Relaxed structures from a DFT study of interstitial Zn at the Ga core of the 90° Shockley partial in GaAs (F-43m)

They can include metastable forms and reference structures, such as a clean host or a free molecule. Learned potentials proposed many of the starting structures, and made any amorphous part.

The defect in the dipole's cell (As288Ga288Zn, charge +2), relaxed in r2SCAN:
577
Lattice="19.6274 -19.6999 0.0151 21.968 19.6999 -0.0305 0 0 16.0337" pbc="T T T"
As 15.681 -13.533 0.01
Ga 17.999 -12.707 0.009
As 10.984 -10.261 0.021
As 17.969 -10.249 0.011
As 24.879 -10.238 0.004
Ga 20.287 -9.432 0.008
Ga 27.184 -9.441 0
As 20.324 -6.975 0.014
As 27.203 -6.995 0.009
Ga 8.595 -6.153 0.011
Ga 22.641 -6.154 0.01
Ga 29.505 -6.201 0.025
Ga 15.7 -6.141 0.011
As 15.831 -3.682 0.016
As 22.765 -3.695 0.01
As 29.562 -3.746 0.018
Ga 18.192 -2.87 0.015
Ga 25.085 -2.866 0.001
As 18.529 -0.424 0.028
Ga 20.856 0.421 0.002
As 35.447 2.823 0.002
As 21.15 2.868 0.006
As 14.385 3.017 -0.003
Ga 23.482 3.703 0.001
Ga 37.756 3.711 -0.016
Ga 16.673 3.763 0.007
As 30.606 6.097 0.031
As 16.721 6.193 0.013
As 23.587 6.156 0.002
Ga 32.942 6.95 -0.001
Ga 19.017 6.993 0.004
Ga 25.917 6.965 0.004
As 12.136 9.42 -0.008
As 19.025 9.436 0.006
As 25.947 9.426 -0.002
Ga 14.435 10.211 0.03
Ga 28.274 10.241 0.009
Ga 21.321 10.257 -0.005
As 21.272 12.711 -0.011
As 28.242 12.707 -0.012
Ga 16.688 13.464 -0.008
Ga 23.572 13.525 -0.019
Ga 18.845 16.797 -0.024
Ga 30.591 3.613 0.086
As 14.404 12.647 0.072
Ga 31.872 -3.018 0.218
Ga 13.98 0.63 0.267
As 32.432 -0.629 0.724
Ga 11.725 0.726 1.251
As 34.725 -0.62 1.739
As 12.209 -3.538 1.889
Ga 24.331 0.422 1.94
As 11.008 2.989 1.861
Ga 6.48 3.76 1.925
As 16.981 -16.818 2.007
Ga 19.281 -15.981 2.007
As 19.168 -13.532 2.01
As 26.046 -13.507 1.988
Ga 14.471 -12.745 2.016
Ga 21.468 -12.708 2.005
As 14.466 -10.262 2.013
As 21.438 -10.257 2.009
As 28.311 -10.269 2.001
Ga 30.617 -9.507 2.007
Ga 9.819 -9.405 2.028
Ga 16.799 -9.432 2.018
Ga 23.739 -9.432 2.009
As 30.605 -7.083 2.014
As 16.838 -6.964 2.028
As 23.77 -6.983 2.011
As 9.825 -6.913 2.017
Ga 19.175 -6.153 2.019
Ga 26.074 -6.177 2.008
Ga 12.167 -6.03 1.953
As 4.946 -3.727 2.005
As 19.305 -3.693 2.029
As 26.168 -3.721 2.005
Ga 35.104 -3.039 2.009
Ga 21.644 -2.861 2.011
Ga 28.471 -2.935 2.018
Ga 14.649 -2.827 1.991
As 6.829 -0.454 1.985
As 28.793 -0.479 1.952
As 21.975 -0.414 1.996
Ga 39.266 0.43 1.965
Ga 4.458 0.453 1.974
As 4.218 2.898 1.98
As 17.726 2.874 2.018
As 24.643 2.867 1.994
Ga 34.157 3.571 2.007
Ga 20.034 3.698 2.014
Ga 27.015 3.663 2.001
Ga 13.258 3.866 1.969
As 27.092 6.13 2.003
As 34.104 6.07 1.994
As 20.132 6.151 2.009
As 13.286 6.27 2.005
Ga 29.44 6.932 2.041
Ga 8.709 7 1.957
Ga 15.597 7.003 2.018
Ga 22.441 6.977 2.007
As 15.588 9.432 2.031
As 22.466 9.433 2.003
As 29.464 9.418 2.013
Ga 17.88 10.246 2.012
Ga 24.78 10.245 2.001
As 17.832 12.69 2.009
As 24.737 12.704 1.991
Ga 20.116 13.521 1.996
Ga 27.052 13.511 1.994
As 19.998 15.974 1.981
Ga 22.274 16.812 1.974
As 21.957 19.271 1.972
Ga 32.89 -6.303 2.119
Ga 7.275 -2.969 2.068
As 15.19 -0.406 2.1
Ga 17.496 0.421 2.061
As 31.712 2.767 2.139
As 32.853 -3.873 2.243
Ga 9.639 -1.263 2.208
Ga 31.036 0.394 2.456
As 11.691 -0.335 3.734
As 38.073 -0.433 3.908
Ga 27.649 0.401 3.906
Ga 35.689 0.414 3.876
Ga 9.937 3.756 3.908
As 20.438 -16.824 4.01
Ga 22.717 -15.978 4.013
As 15.676 -13.543 4.013
As 22.615 -13.535 4.012
Ga 17.996 -12.715 4.012
Ga 24.903 -12.716 4.004
As 10.983 -10.269 4.026
As 17.97 -10.258 4.015
As 24.867 -10.275 4.01
Ga 27.162 -9.479 4.004
Ga 13.302 -9.386 4.006
Ga 20.287 -9.439 4.014
As 20.327 -6.983 4.016
As 27.16 -7.048 4.011
As 13.317 -6.893 3.989
Ga 29.468 -6.335 4.017
Ga 22.64 -6.156 4.013
Ga 8.637 -6.085 4.032
Ga 15.674 -6.109 4.028
As 29.46 -3.922 4.005
As 36.233 -3.771 4.033
As 22.762 -3.702 4.01
As 8.653 -3.594 4.043
As 15.765 -3.64 4.042
Ga 3.764 -2.902 4.016
Ga 18.153 -2.853 4.027
Ga 25.076 -2.879 4.004
Zn 11.162 -2.845 3.996
As 3.436 -0.438 3.999
As 25.35 -0.427 3.979
Ga 1.11 0.422 3.99
Ga 20.876 0.418 4.033
Ga 7.478 0.636 4.018
As 28.154 2.823 4.028
As 14.307 2.926 3.974
As 21.161 2.867 4.013
As 35.418 2.855 3.994
As 7.608 3.017 3.974
Ga 16.619 3.71 4.018
Ga 23.494 3.695 4.002
Ga 37.753 3.7 3.974
As 9.851 6.194 3.959
As 16.696 6.158 4.022
As 23.596 6.154 4.005
Ga 32.943 6.938 4.008
Ga 12.142 7.018 4.01
Ga 18.999 6.969 4.014
Ga 25.926 6.969 4.005
As 12.126 9.442 4.017
As 19.017 9.418 4.012
As 25.959 9.435 4.002
Ga 14.441 10.194 4.044
Ga 21.314 10.247 4.008
Ga 28.288 10.261 4.01
As 21.268 12.702 4.001
As 28.276 12.738 3.996
Ga 16.687 13.479 4.022
Ga 23.568 13.519 3.996
As 23.439 15.977 3.983
Ga 18.846 16.815 3.979
As 18.521 -0.41 4.093
Ga 14.075 0.478 4.076
Ga 30.574 3.606 4.134
As 30.6 6.091 4.074
As 14.42 12.621 4.083
Ga 31.668 -3.046 4.247
As 31.154 -0.643 4.773
As 28.852 -0.627 5.766
Ga 10.938 0.661 5.782
As 34.776 -0.483 5.924
Ga 39.241 0.421 5.921
As 16.961 -16.824 6.011
Ga 19.269 -15.992 6.013
As 19.159 -13.539 6.019
As 26.053 -13.499 6.017
Ga 14.508 -12.702 6.017
Ga 21.462 -12.716 6.019
As 21.43 -10.264 6.02
As 28.315 -10.263 6.006
As 14.484 -10.235 6.006
Ga 30.614 -9.479 6.038
Ga 9.82 -9.413 6.034
Ga 16.814 -9.423 6.017
Ga 23.731 -9.443 6.013
As 30.604 -7.053 6.044
As 16.852 -6.963 6.014
As 23.756 -6.996 6.018
As 9.834 -6.925 6.031
Ga 19.186 -6.153 6.019
Ga 26.06 -6.206 6.016
Ga 12.184 -6.062 6.028
As 26.128 -3.761 6.016
As 4.976 -3.716 6.017
As 19.316 -3.698 6.015
As 12.241 -3.589 6.024
Ga 28.425 -3.03 5.99
Ga 7.303 -2.928 5.991
Ga 21.653 -2.867 6.015
Ga 35.077 -2.945 6.019
As 21.99 -0.421 6.025
Ga 4.52 0.428 5.998
Ga 24.31 0.434 6.004
As 4.245 2.881 5.994
As 17.708 2.869 6.027
As 24.626 2.877 6.014
As 10.996 3.043 5.98
Ga 20.029 3.689 6.015
Ga 26.982 3.691 6.006
Ga 34.237 3.688 6.037
Ga 6.496 3.77 6.031
Ga 13.322 3.792 6.009
As 20.131 6.147 6.017
As 34.157 6.149 6.01
As 13.28 6.216 6.01
As 27.081 6.15 6.017
Ga 8.717 7.003 5.974
Ga 15.587 6.987 6.031
Ga 22.443 6.972 6.01
As 15.585 9.419 6.047
As 22.471 9.43 6.01
As 29.458 9.435 6.023
Ga 17.881 10.229 6.017
Ga 24.785 10.244 6.007
As 17.841 12.672 6.014
As 24.745 12.706 5.999
Ga 20.118 13.528 6.003
Ga 27.061 13.52 5.996
As 20.001 15.985 5.988
Ga 22.28 16.82 5.988
As 21.968 19.279 5.954
Ga 32.9 -6.29 6.097
Ga 14.627 -2.8 6.08
As 6.877 -0.449 6.057
Ga 17.331 0.425 6.088
Ga 29.424 6.96 6.051
As 32.866 -3.859 6.176
As 14.922 -0.334 6.213
As 31.912 2.821 6.152
Ga 32.551 0.44 6.46
As 10.217 -0.451 7.803
Ga 10.867 -2.879 7.936
As 25.509 -0.426 7.944
Ga 27.902 0.413 7.901
Ga 35.928 0.39 7.878
As 20.439 -16.824 8.013
Ga 22.724 -15.991 8.02
As 15.68 -13.532 8.024
As 22.626 -13.538 8.017
Ga 17.999 -12.707 8.026
Ga 24.904 -12.678 8.016
As 10.985 -10.265 8.041
As 17.969 -10.249 8.025
As 24.881 -10.238 8.016
Ga 13.318 -9.43 8.021
Ga 20.287 -9.432 8.025
Ga 27.184 -9.437 8.01
As 13.36 -6.961 8.003
As 20.324 -6.975 8.027
As 27.202 -6.992 8.02
Ga 22.641 -6.154 8.024
Ga 29.505 -6.201 8.041
Ga 8.601 -6.148 8.032
Ga 15.705 -6.144 8.025
As 36.226 -3.794 8.006
As 8.518 -3.683 8.032
As 15.843 -3.684 8.023
As 22.765 -3.695 8.023
As 29.561 -3.745 8.033
Ga 3.803 -2.88 8.03
Ga 18.2 -2.871 8.028
Ga 25.085 -2.866 8.015
As 3.496 -0.418 8.04
As 18.54 -0.425 8.028
As 38.224 -0.439 7.957
Ga 1.128 0.422 8
Ga 20.863 0.422 8.008
As 35.448 2.825 8.018
As 7.65 2.921 8.003
As 21.153 2.869 8.022
As 28.19 2.851 7.986
As 14.389 3.012 8.04
Ga 23.484 3.705 8.017
Ga 37.757 3.712 8
Ga 9.887 3.828 8.011
Ga 16.674 3.763 8.037
As 30.605 6.097 8.049
As 9.852 6.243 7.986
As 16.725 6.195 8.035
As 23.589 6.159 8.02
Ga 32.941 6.948 8.017
Ga 12.156 7.008 8.018
Ga 19.02 6.997 8.024
Ga 25.918 6.968 8.021
As 12.14 9.429 8.016
As 19.03 9.441 8.025
As 25.95 9.43 8.017
Ga 28.276 10.246 8.026
Ga 21.327 10.264 8.015
As 21.282 12.719 8.008
As 28.248 12.714 8.01
Ga 16.69 13.467 8.011
Ga 23.583 13.538 8.005
As 23.468 15.996 7.992
Ga 18.846 16.798 7.995
Ga 7.945 0.475 8.063
Ga 30.59 3.612 8.104
Ga 14.439 10.216 8.053
As 14.406 12.651 8.091
Ga 31.87 -3.017 8.234
Ga 13.912 0.632 8.313
As 32.428 -0.628 8.741
Ga 11.69 0.62 9.416
As 34.722 -0.618 9.754
As 12.261 -3.594 9.903
As 16.987 -16.816 10.02
Ga 19.288 -15.982 10.022
As 19.172 -13.532 10.023
As 26.049 -13.495 10.006
Ga 14.473 -12.751 10.033
Ga 21.474 -12.711 10.021
As 14.471 -10.271 10.03
As 21.44 -10.258 10.023
As 28.307 -10.242 10.016
Ga 30.618 -9.497 10.029
Ga 9.82 -9.406 10.047
Ga 16.802 -9.435 10.034
Ga 23.74 -9.432 10.024
As 30.606 -7.074 10.032
As 16.844 -6.966 10.041
As 23.769 -6.982 10.026
As 9.834 -6.913 10.035
Ga 19.18 -6.153 10.035
Ga 26.073 -6.175 10.022
Ga 12.188 -6.079 9.974
As 5.027 -3.678 10.036
As 19.314 -3.693 10.043
As 26.166 -3.72 10.02
Ga 35.102 -3.036 10.025
Ga 21.65 -2.861 10.027
Ga 28.469 -2.935 10.034
Ga 14.703 -2.818 10.008
As 28.79 -0.479 9.97
As 21.978 -0.413 10.009
Ga 4.651 0.43 10.05
Ga 24.333 0.423 9.955
Ga 39.281 0.433 9.969
As 4.24 2.874 10.005
As 10.994 2.94 9.956
As 17.737 2.871 10.037
As 24.645 2.868 10.01
Ga 34.157 3.569 10.024
Ga 20.04 3.701 10.031
Ga 27.017 3.664 10.018
Ga 6.482 3.771 9.988
Ga 13.236 3.842 10.01
As 27.093 6.133 10.019
As 34.105 6.067 10.011
As 20.139 6.155 10.028
As 13.285 6.254 10.036
Ga 8.701 7.035 9.982
Ga 15.592 6.996 10.039
Ga 22.447 6.986 10.024
As 22.477 9.443 10.021
As 29.466 9.422 10.031
Ga 17.879 10.245 10.03
Ga 24.791 10.265 10.019
As 17.834 12.69 10.026
As 24.762 12.727 10.011
Ga 20.118 13.524 10.013
Ga 27.08 13.556 10.015
As 20.003 15.977 9.998
Ga 22.28 16.815 9.991
As 21.978 19.275 9.967
Ga 32.891 -6.298 10.138
Ga 7.349 -2.813 10.065
As 15.229 -0.403 10.093
Ga 17.52 0.416 10.061
Ga 29.44 6.934 10.058
As 15.589 9.428 10.051
As 7.037 -0.347 10.163
As 31.712 2.766 10.156
As 32.851 -3.87 10.26
Ga 31.034 0.393 10.473
As 11.799 -0.381 11.697
Ga 11.19 -2.772 11.936
As 38.075 -0.431 11.909
Ga 27.646 0.401 11.925
Ga 35.69 0.414 11.887
As 20.438 -16.823 12.025
Ga 22.723 -15.987 12.025
As 15.679 -13.545 12.031
As 22.617 -13.54 12.026
Ga 17.998 -12.716 12.027
Ga 24.903 -12.711 12.022
As 10.986 -10.273 12.043
As 17.972 -10.258 12.032
As 24.864 -10.27 12.027
Ga 27.156 -9.466 12.022
Ga 13.309 -9.403 12.027
Ga 20.29 -9.438 12.029
As 20.328 -6.982 12.034
As 27.157 -7.038 12.029
As 13.332 -6.915 12.01
Ga 29.466 -6.331 12.035
Ga 22.642 -6.156 12.03
Ga 15.687 -6.118 12.045
Ga 8.674 -6.023 12.04
As 29.459 -3.918 12.023
As 36.233 -3.769 12.047
As 22.763 -3.701 12.029
As 8.699 -3.506 12.038
Ga 3.778 -2.885 12.022
Ga 18.174 -2.852 12.045
Ga 25.077 -2.88 12.023
As 3.441 -0.427 11.993
As 25.347 -0.427 11.998
Ga 1.121 0.424 11.987
Ga 20.886 0.42 12.048
As 28.154 2.823 12.045
As 14.307 2.876 11.988
As 21.169 2.87 12.029
As 35.419 2.855 12.009
As 7.583 3.006 12
Ga 16.604 3.693 12.031
Ga 23.5 3.7 12.019
Ga 37.755 3.699 11.988
Ga 9.862 3.828 11.962
As 16.693 6.144 12.039
As 23.604 6.161 12.022
As 9.852 6.251 11.97
Ga 32.944 6.934 12.025
Ga 12.145 7.032 12.033
Ga 18.994 6.964 12.03
Ga 25.933 6.981 12.021
As 19.017 9.415 12.028
As 12.133 9.453 12.035
As 25.973 9.451 12.018
Ga 21.314 10.248 12.024
Ga 28.304 10.288 12.026
As 21.272 12.703 12.016
As 28.307 12.775 12.013
Ga 16.689 13.483 12.037
Ga 23.571 13.525 12.01
As 23.451 15.981 11.996
Ga 18.845 16.817 11.991
As 15.791 -3.648 12.057
As 18.537 -0.409 12.103
Ga 14.092 0.406 12.085
As 30.6 6.09 12.09
Ga 14.444 10.201 12.062
As 14.423 12.627 12.1
Ga 30.574 3.605 12.151
Ga 31.667 -3.044 12.264
Ga 8.056 0.614 12.253
As 31.153 -0.641 12.791
Ga 10.299 0.637 13.29
As 28.852 -0.626 13.784
As 34.781 -0.482 13.938
Ga 39.231 0.42 13.926
As 10.956 2.933 13.931
As 21.95 19.277 13.943
As 16.957 -16.825 14.027
Ga 19.264 -15.991 14.025
As 19.158 -13.538 14.034
As 26.045 -13.495 14.037
Ga 14.51 -12.705 14.036
Ga 21.461 -12.714 14.028
As 21.43 -10.263 14.036
As 14.487 -10.237 14.03
As 28.309 -10.247 14.024
Ga 9.82 -9.411 14.046
Ga 16.817 -9.424 14.036
Ga 23.731 -9.443 14.031
As 16.855 -6.964 14.038
As 23.756 -6.995 14.038
As 9.831 -6.918 14.04
Ga 19.189 -6.153 14.038
Ga 26.06 -6.205 14.038
Ga 12.18 -6.078 14.03
As 26.128 -3.76 14.037
As 4.988 -3.715 14.018
As 19.319 -3.697 14.04
As 12.248 -3.585 14.004
Ga 28.426 -3.029 14.009
Ga 21.656 -2.866 14.036
Ga 35.077 -2.944 14.035
Ga 7.294 -2.839 14.01
As 6.732 -0.421 14.031
As 21.986 -0.42 14.049
Ga 4.453 0.423 14.028
Ga 24.308 0.434 14.024
As 4.229 2.882 14.016
As 17.714 2.867 14.038
As 24.627 2.877 14.032
Ga 13.252 3.727 13.992
Ga 20.033 3.689 14.03
Ga 26.983 3.692 14.022
Ga 6.484 3.772 14.014
As 20.132 6.147 14.032
As 34.159 6.147 14.027
As 13.266 6.17 14.016
As 27.082 6.152 14.032
Ga 8.704 7.024 13.982
Ga 15.567 6.966 14.041
Ga 22.444 6.972 14.025
As 22.472 9.43 14.025
As 29.459 9.439 14.038
Ga 17.873 10.221 14.032
Ga 24.786 10.246 14.021
As 17.836 12.665 14.028
As 24.747 12.706 14.012
Ga 20.112 13.523 14.016
Ga 27.062 13.527 14.008
As 19.993 15.981 14
Ga 22.271 16.817 13.992
Ga 30.612 -9.474 14.053
As 30.604 -7.049 14.061
Ga 32.9 -6.288 14.114
Ga 14.66 -2.795 14.084
Ga 17.357 0.423 14.102
Ga 34.239 3.686 14.053
Ga 29.425 6.961 14.066
As 15.578 9.404 14.061
As 32.866 -3.856 14.192
As 14.965 -0.344 14.222
As 31.913 2.82 14.169
Ga 32.554 0.44 14.476
As 10.219 -0.379 15.661
Ga 10.854 -2.84 15.91
Ga 27.902 0.414 15.919
Ga 35.93 0.389 15.896
Ga 9.87 3.81 15.921
As 20.421 -16.823 16.031
Ga 22.703 -15.976 16.018
As 22.617 -13.528 16.033
Ga 24.9 -12.677 16.028
Ga 13.314 -9.418 16.037
As 13.35 -6.941 16.024
As 36.225 -3.796 16.022
As 8.503 -3.687 16.026
Ga 3.772 -2.895 16.018
As 3.374 -0.443 16.024
As 25.509 -0.426 15.963
As 38.227 -0.438 15.973
Ga 1.048 0.418 16.014
Ga 7.879 0.437 15.97
As 7.634 2.898 15.993
As 28.191 2.851 16.003
As 9.844 6.229 15.978
Ga 12.148 6.996 16.011
As 23.444 15.982 15.999
